Relaxed surfaces of Mg2GeO4 (P4122)

Miller indices refer to the conventional cell with roughly a = 5.9 Å, c = 8.2 Å. A slab's termination, or an adsorbate's site, needn't be the most stable one. Unless it was free, the lattice is the bulk crystal's, which may come from another functional.

A (110) slab (24 Ge, 48 Mg and 96 O atoms), relaxed in r2SCAN with the first 60 atoms held:
168
Lattice="8.3659 0 0 0 16.4787 0 0 0 26.8688" pbc="T T F"
Mg 6.278 3.09 11.343
Mg 2.088 7.209 11.343
Mg 6.278 11.329 11.343
Mg 2.088 15.449 11.343
O 3.142 2.214 12.237
O 5.224 8.085 12.237
O 3.142 10.453 12.237
O 5.224 16.324 12.237
O 1.266 4.131 12.325
O 7.1 6.168 12.325
O 1.266 12.371 12.325
O 7.1 14.407 12.325
Mg 7.32 0 12.389
Mg 1.046 2.06 12.389
Ge 3.124 4.12 12.402
O 5.077 4.274 12.384
O 3.289 6.025 12.384
Ge 5.242 6.18 12.402
Mg 7.32 8.239 12.389
Mg 1.046 10.299 12.389
Ge 3.124 12.359 12.402
O 5.077 12.513 12.384
O 3.289 14.265 12.384
Ge 5.242 14.419 12.402
O 7.384 2.072 12.609
O 0.982 8.228 12.609
O 7.384 10.311 12.609
O 0.982 16.467 12.609
Mg 4.183 1.03 13.438
Mg 0 5.15 13.431
Mg 4.183 9.269 13.438
Mg 0 13.389 13.431
O 3.201 4.108 14.26
O 5.165 6.191 14.26
O 3.201 12.347 14.26
O 5.165 14.431 14.26
Ge 1.059 0 14.467
O 2.917 0.012 14.544
O 7.472 0.154 14.485
O 0.894 1.906 14.485
O 5.449 2.048 14.544
Ge 7.307 2.06 14.467
Mg 5.229 4.12 14.48
Mg 3.137 6.18 14.48
Ge 1.059 8.239 14.467
O 2.917 8.251 14.544
O 7.472 8.394 14.485
O 0.894 10.145 14.485
O 5.449 10.287 14.544
Ge 7.307 10.299 14.467
Mg 5.229 12.359 14.48
Mg 3.137 14.419 14.48
O 7.325 3.965 14.632
O 1.041 6.334 14.632
O 7.325 12.205 14.632
O 1.041 14.573 14.632
Mg 2.095 3.09 15.526
Mg 6.271 7.209 15.526
Mg 2.095 11.329 15.526
Mg 6.271 15.449 15.526
O 7.369 2.173 8.028
O 0.997 8.126 8.028
O 7.369 10.412 8.028
O 0.997 16.366 8.028
O 5.561 4.104 8.066
O 2.804 6.195 8.066
O 5.561 12.343 8.066
O 2.804 14.435 8.066
Mg 5.21 2.139 8.243
O 0.773 4.165 8.172
O 7.593 6.134 8.172
Mg 3.156 8.16 8.243
Mg 5.21 10.378 8.243
O 0.773 12.404 8.172
O 7.593 14.374 8.172
Mg 3.156 16.4 8.243
Mg 7.3 0.053 8.326
Mg 1.066 2.006 8.326
Mg 7.3 8.293 8.326
Mg 1.066 10.246 8.326
O 5.225 0.088 8.379
O 3.141 1.971 8.379
Ge 7.314 4.024 8.374
Ge 1.052 6.275 8.374
O 5.225 8.328 8.379
O 3.141 10.211 8.379
Ge 7.314 12.263 8.374
Ge 1.052 14.515 8.374
Mg 4.183 5.15 9.071
Mg 4.183 13.389 9.071
O 7.384 4.152 10.17
O 0.982 6.148 10.17
O 7.384 12.391 10.17
O 0.982 14.387 10.17
O 3.305 0.133 10.302
O 5.061 1.927 10.302
O 1.316 2.11 10.317
Ge 3.149 2.075 10.285
Mg 1.077 4.135 10.334
Mg 7.288 6.165 10.334
Ge 5.217 8.224 10.285
O 7.05 8.189 10.317
O 3.305 8.372 10.302
O 5.061 10.166 10.302
O 1.316 10.349 10.317
Ge 3.149 10.315 10.285
Mg 1.077 12.374 10.334
Mg 7.288 14.404 10.334
O 7.05 16.429 10.317
Ge 5.217 16.463 10.285
O 3.185 3.986 10.41
O 5.181 6.313 10.41
O 3.185 12.226 10.41
O 5.181 14.552 10.41
O 7.275 2.264 16.47
O 5.421 4.177 16.549
O 2.945 6.122 16.549
O 1.091 8.035 16.47
O 7.275 10.504 16.471
O 5.421 12.416 16.549
O 2.945 14.362 16.549
O 1.091 16.274 16.471
Mg 5.206 2.106 16.553
Ge 7.287 4.141 16.571
O 0.907 4.28 16.554
O 7.459 6.019 16.554
Ge 1.079 6.158 16.571
Mg 3.16 8.193 16.553
Mg 5.206 10.345 16.553
Ge 7.287 12.38 16.572
O 0.907 12.52 16.554
O 7.459 14.258 16.554
Ge 1.079 14.398 16.572
Mg 3.16 16.432 16.553
O 5.162 0.015 16.702
O 3.204 2.045 16.702
O 5.162 8.254 16.702
O 3.204 10.285 16.702
Mg 4.183 5.15 17.819
Mg 4.183 13.389 17.819
Ge 2.936 2.077 18.479
Mg 7.384 2.067 18.523
O 7.446 4.093 18.469
O 0.92 6.206 18.469
Mg 0.982 8.232 18.523
Ge 5.43 8.223 18.479
Ge 2.936 10.316 18.479
Mg 7.384 10.307 18.523
O 7.446 12.332 18.469
O 0.92 14.446 18.469
Mg 0.982 16.471 18.523
Ge 5.43 16.462 18.479
Mg 1.116 4.162 18.614
Mg 7.25 6.137 18.614
Mg 1.116 12.402 18.614
Mg 7.25 14.376 18.614
O 3.086 0.305 18.695
O 5.28 1.755 18.694
O 3.086 8.544 18.694
O 5.28 9.994 18.695
O 7.269 0.014 18.784
O 1.097 2.046 18.784
O 7.269 8.253 18.784
O 1.097 10.285 18.784
O 3.089 3.794 18.854
O 5.277 6.505 18.854
O 3.089 12.034 18.854
O 5.277 14.744 18.854
